Relaxed structures from a DFT study of the aqueous oxidation of the Ge-H bond of GeH(GeH3)2-H (a cluster model of germanium) by HO2⁻; no further explicit waters, one-step oxidation

They can include metastable forms and fragments. Learned potentials proposed many of the starting structures.

The reactants' complex (3 Ge, 9 H and 2 O atoms, charge -1, singlet), relaxed in B3LYP-D4 in a continuum of water:
14
pbc="F F F"
Ge 1.087 0.727 -1.813
Ge 0.13 1.251 0.365
Ge -1.904 -0.04 0.721
H -0.204 2.76 0.426
O 0.961 -2.257 2.231
O 1.388 -2.262 0.81
H 2.462 1.403 -2.008
H 1.272 -0.796 -1.972
H 0.151 1.215 -2.94
H 1.155 0.96 1.481
H -3.017 0.458 -0.227
H -2.419 0.078 2.171
H -1.656 -1.533 0.415
H 0.593 -1.965 0.338

The products' complex (3 Ge, 9 H and 2 O atoms, charge -1, singlet), relaxed in B3LYP-D4 in a continuum of water:
14
pbc="F F F"
Ge -0.28 0.854 1.607
Ge -0.166 -0.974 -0.031
Ge 2.151 -1.168 -0.822
H -2.68 1.76 -0.406
O -1.287 -0.705 -1.368
O -2.424 1.606 -1.327
H -1.736 1.156 2.041
H 0.518 0.531 2.894
H 0.3 2.171 1.039
H -0.515 -2.298 0.724
H 3.14 -1.464 0.332
H 2.323 -2.296 -1.868
H 2.624 0.143 -1.495
H -1.968 0.684 -1.321
